Relaxed structures: P63/mmc Cr2AlC(0001) on F-43m AlSb(111)B

9 cells of Cr2AlC(0001) on 4 of AlSb(111)B, with [2-1-10] along [10-1]; the film is strained by +2.9% and +2.9% in the plane and −2.4% along its normal. The learned potential PET-MAD placed the film on the substrate, for up to three pairs of terminations. DFT then relaxed up to 6 Å on each side of the interface, with the rest of the substrate held and the rest of the film rigid, and the same atoms of each slab alone.

The interface (46 Al, 18 C, 36 Cr and 28 Sb atoms), relaxed in r2SCAN+rVV10:
128
Lattice="8.7189 0 0 4.3594 7.5508 0 0 0 50.4" pbc="T T F"
Sb 10.894 6.284 7.378
Al 10.907 4.047 9.079
Al 8.963 7.416 9.076
Al 12.833 7.406 9.064
Sb 2.177 1.253 9.6
Al 6.552 3.776 10.005
Sb 6.549 1.225 10.3
Sb 4.342 5.051 10.301
Sb 8.759 5.056 10.3
Al 2.178 1.259 12.564
Al 6.54 1.268 12.936
Al 4.369 5.029 12.937
Al 8.71 5.028 12.937
Sb 4.359 2.517 13.716
Sb 8.719 2.517 13.716
Sb 6.539 6.292 13.716
Sb 10.899 6.292 13.716
Al 4.359 2.517 16.386
Al 8.719 2.517 16.386
Al 6.539 6.292 16.386
Al 10.899 6.292 16.386
Sb 0 0 17.275
Sb 4.359 0 17.275
Sb 2.18 3.775 17.275
Sb 6.539 3.775 17.275
Al 0 0 19.945
Al 4.359 0 19.945
Al 2.18 3.775 19.945
Al 6.539 3.775 19.945
Sb 2.18 1.258 20.835
Sb 6.539 1.258 20.835
Sb 4.359 5.034 20.835
Sb 8.719 5.034 20.835
Al 2.18 1.258 23.505
Al 6.539 1.258 23.505
Al 4.359 5.034 23.505
Al 8.719 5.034 23.505
Sb 4.359 2.517 24.394
Sb 8.719 2.517 24.394
Sb 6.539 6.292 24.394
Sb 10.899 6.292 24.394
Al 4.442 2.495 27.049
Al 8.595 2.508 27.047
Al 6.518 6.41 27
Al 10.887 6.146 27.154
Sb 2.16 3.501 27.922
Sb 8.695 0.013 27.991
Sb 6.516 3.956 27.979
Sb 8.708 7.548 27.986
Sb 3.754 5.014 30.513
Sb 9.323 5.021 30.512
Sb 6.539 1.619 30.614
Al 2.173 2.582 30.611
Al 0.54 0.174 30.656
Al 3.809 0.176 30.652
Al 6.537 4.647 30.651
Cr 2.174 0.885 32.536
Cr 10.893 5.84 32.631
Cr 5.074 5.871 32.613
Cr 7.989 5.871 32.609
Cr 5.121 0.871 32.722
Cr 7.944 0.87 32.727
Cr 6.53 3.299 32.744
Cr 3.619 3.391 32.666
Cr 9.444 3.39 32.665
C 6.535 6.739 33.613
C 3.621 1.695 33.65
C 9.443 1.698 33.654
C 5.082 4.204 33.691
C 7.981 4.202 33.69
C 10.887 4.202 33.671
C 9.434 6.718 33.661
C 12.35 6.717 33.664
C 6.53 1.674 33.81
Cr 0.745 0.01 34.688
Cr 3.599 0.008 34.688
Cr 2.17 2.513 34.703
Cr 9.431 5.05 34.714
Cr 3.631 5.052 34.711
Cr 6.532 5.064 34.706
Cr 10.893 7.509 34.735
Cr 5.051 2.538 34.754
Cr 8.011 2.536 34.758
Al 2.167 0.843 36.766
Al 5.062 0.833 36.776
Al 7.992 0.831 36.776
Al 3.607 3.368 36.779
Al 6.525 3.378 36.778
Al 9.447 3.368 36.779
Al 5.076 5.886 36.77
Al 7.975 5.888 36.768
Al 10.887 5.866 36.782
Cr 0.716 0.008 38.827
Cr 3.623 0.008 38.827
Cr 6.529 0.008 38.827
Cr 2.17 2.525 38.827
Cr 5.076 2.525 38.827
Cr 7.982 2.525 38.827
Cr 3.623 5.042 38.827
Cr 6.529 5.042 38.827
Cr 9.435 5.042 38.827
C 3.621 1.685 39.879
C 6.528 1.685 39.879
C 9.434 1.685 39.879
C 5.074 4.202 39.879
C 7.981 4.202 39.879
C 10.887 4.202 39.879
C 6.528 6.719 39.879
C 9.434 6.719 39.879
C 12.34 6.719 39.879
Cr 2.169 0.847 40.901
Cr 5.075 0.847 40.901
Cr 7.981 0.847 40.901
Cr 3.622 3.364 40.901
Cr 6.528 3.364 40.901
Cr 9.435 3.364 40.901
Cr 5.075 5.88 40.901
Cr 7.981 5.88 40.901
Cr 10.888 5.88 40.901
Al 0.713 0.004 43.026
Al 3.619 0.004 43.026
Al 6.525 0.004 43.026
Al 2.166 2.521 43.026
Al 5.072 2.521 43.026
Al 7.978 2.521 43.026
Al 3.619 5.038 43.026
Al 6.525 5.038 43.026
Al 9.431 5.038 43.026

The strained slab of P63/mmc Cr2AlC(0001) alone (18 Al, 18 C and 36 Cr atoms), relaxed in r2SCAN+rVV10:
72
Lattice="8.7189 0 0 4.3594 7.5508 0 0 0 24" pbc="T T F"
Cr 2.161 0.849 6.835
Cr 5.068 0.849 6.835
Cr 7.974 0.849 6.835
Cr 3.614 3.366 6.835
Cr 6.521 3.366 6.835
Cr 9.427 3.366 6.835
Cr 5.068 5.883 6.835
Cr 7.974 5.883 6.835
Cr 10.88 5.883 6.835
C 3.618 1.69 7.799
C 6.524 1.69 7.799
C 9.43 1.69 7.799
C 5.071 4.207 7.799
C 7.977 4.207 7.799
C 10.884 4.207 7.799
C 6.524 6.724 7.799
C 9.431 6.724 7.799
C 12.337 6.724 7.799
Cr 0.718 0.015 8.858
Cr 3.624 0.015 8.858
Cr 6.53 0.015 8.858
Cr 2.171 2.532 8.858
Cr 5.077 2.532 8.858
Cr 7.983 2.532 8.858
Cr 3.624 5.049 8.858
Cr 6.53 5.049 8.858
Cr 9.437 5.049 8.858
Al 2.162 0.848 10.92
Al 5.068 0.848 10.92
Al 7.974 0.848 10.92
Al 3.615 3.365 10.92
Al 6.521 3.365 10.92
Al 9.427 3.365 10.92
Al 5.068 5.882 10.92
Al 7.974 5.882 10.92
Al 10.881 5.882 10.92
Cr 0.711 0.009 12.972
Cr 3.617 0.009 12.972
Cr 6.524 0.009 12.972
Cr 2.164 2.526 12.972
Cr 5.07 2.526 12.972
Cr 7.977 2.526 12.972
Cr 3.617 5.043 12.972
Cr 6.524 5.043 12.972
Cr 9.43 5.043 12.972
C 3.616 1.686 14.025
C 6.522 1.686 14.025
C 9.428 1.686 14.025
C 5.069 4.203 14.025
C 7.975 4.203 14.025
C 10.882 4.203 14.025
C 6.522 6.72 14.025
C 9.428 6.72 14.025
C 12.335 6.72 14.025
Cr 2.163 0.848 15.046
Cr 5.07 0.848 15.046
Cr 7.976 0.848 15.046
Cr 3.616 3.365 15.046
Cr 6.523 3.365 15.046
Cr 9.429 3.365 15.046
Cr 5.07 5.882 15.046
Cr 7.976 5.882 15.046
Cr 10.882 5.882 15.046
Al 0.707 0.005 17.171
Al 3.613 0.005 17.171
Al 6.52 0.005 17.171
Al 2.16 2.522 17.171
Al 5.067 2.522 17.171
Al 7.973 2.522 17.171
Al 3.613 5.039 17.171
Al 6.52 5.039 17.171
Al 9.426 5.039 17.171

The interface (46 Al, 18 C, 36 Cr and 28 Sb atoms), relaxed in r2SCAN+rVV10:
128
Lattice="8.7189 0 0 4.3594 7.5508 0 0 0 48" pbc="T T F"
Sb 4.366 0.295 6.869
Al 8.725 2.696 6.911
Sb 2.45 3.615 6.867
Sb 6.287 3.62 6.869
Al 6.704 6.192 6.908
Al 10.739 6.187 6.915
Sb 4.363 7.543 7.002
Al 4.37 0.004 9.555
Al 2.187 3.78 9.553
Al 6.548 3.781 9.554
Al 0.009 0.005 9.71
Sb 2.207 1.273 10.518
Sb 6.532 1.274 10.518
Sb 4.367 5.019 10.518
Sb 8.728 5.04 10.495
Al 2.18 1.258 13.172
Al 6.539 1.258 13.172
Al 4.359 5.034 13.172
Al 8.719 5.034 13.172
Sb 4.359 2.517 14.062
Sb 8.719 2.517 14.062
Sb 6.539 6.292 14.062
Sb 10.899 6.292 14.062
Al 4.359 2.517 16.732
Al 8.719 2.517 16.732
Al 6.539 6.292 16.732
Al 10.899 6.292 16.732
Sb 0 0 17.622
Sb 4.359 0 17.622
Sb 2.18 3.775 17.622
Sb 6.539 3.775 17.622
Al 0 0 20.291
Al 4.359 0 20.291
Al 2.18 3.775 20.291
Al 6.539 3.775 20.291
Sb 2.18 1.258 21.181
Sb 6.539 1.258 21.181
Sb 4.359 5.034 21.181
Sb 8.719 5.034 21.181
Al 2.18 1.258 23.851
Al 6.539 1.258 23.851
Al 4.359 5.034 23.851
Al 8.719 5.034 23.851
Sb 4.364 2.519 24.707
Sb 10.898 6.292 24.737
Sb 8.725 2.499 24.755
Sb 6.526 6.307 24.755
Al 4.467 2.584 27.34
Al 8.669 2.304 27.43
Al 10.651 6.161 27.401
Al 6.332 6.359 27.43
Sb 6.585 3.804 28.337
Sb 3.89 0.313 28.646
Sb 2.212 3.206 28.65
Sb 12.809 7.395 28.605
Al 8.921 5.149 28.995
Cr 2.836 1.638 30.903
Cr 5.701 1.62 30.925
Cr 8.615 1.556 30.91
Cr 4.253 4.128 30.925
Cr 7.184 4.148 30.885
Cr 5.653 6.684 30.912
Cr 11.565 6.678 30.939
Cr 10.119 4.146 30.957
Cr 8.65 6.691 30.956
C 1.364 0.789 31.899
C 7.17 0.786 31.92
C 5.714 3.3 31.882
C 8.629 3.288 31.867
C 4.265 5.816 31.92
C 7.162 5.83 31.866
C 10.098 5.831 31.932
C 4.267 0.811 31.964
C 2.836 3.291 31.965
Cr 7.17 2.475 32.934
Cr 5.728 4.974 32.934
Cr 4.276 2.469 32.98
Cr 10.069 2.457 32.955
Cr 8.617 4.976 32.956
Cr 11.544 4.979 32.974
Cr 7.161 7.493 32.954
Cr 10.084 7.509 32.974
Cr 12.987 7.499 32.986
Al 2.812 1.624 35.019
Al 5.735 1.631 35.026
Al 8.627 1.636 35.022
Al 7.174 4.143 35.011
Al 10.082 4.141 35.018
Al 4.28 4.152 35.026
Al 5.73 6.654 35.022
Al 8.626 6.662 35.018
Al 11.535 6.661 35.031
Cr 4.27 2.466 37.074
Cr 7.176 2.466 37.074
Cr 10.082 2.466 37.074
Cr 5.723 4.983 37.074
Cr 8.629 4.983 37.074
Cr 11.536 4.983 37.074
Cr 7.176 7.499 37.074
Cr 10.082 7.499 37.074
Cr 12.989 7.499 37.074
C 1.362 0.788 38.126
C 4.269 0.788 38.126
C 7.175 0.788 38.126
C 2.815 3.305 38.126
C 5.722 3.305 38.126
C 8.628 3.305 38.126
C 4.269 5.822 38.126
C 7.175 5.822 38.126
C 10.081 5.822 38.126
Cr 2.816 1.627 39.148
Cr 5.722 1.627 39.148
Cr 8.629 1.627 39.148
Cr 4.269 4.144 39.148
Cr 7.176 4.144 39.148
Cr 10.082 4.144 39.148
Cr 5.722 6.661 39.148
Cr 8.629 6.661 39.148
Cr 11.535 6.661 39.148
Al 4.266 2.469 41.272
Al 7.172 2.469 41.272
Al 10.079 2.469 41.272
Al 5.719 4.986 41.272
Al 8.626 4.986 41.272
Al 11.532 4.986 41.272
Al 7.172 7.503 41.272
Al 10.079 7.503 41.272
Al 12.985 7.503 41.272
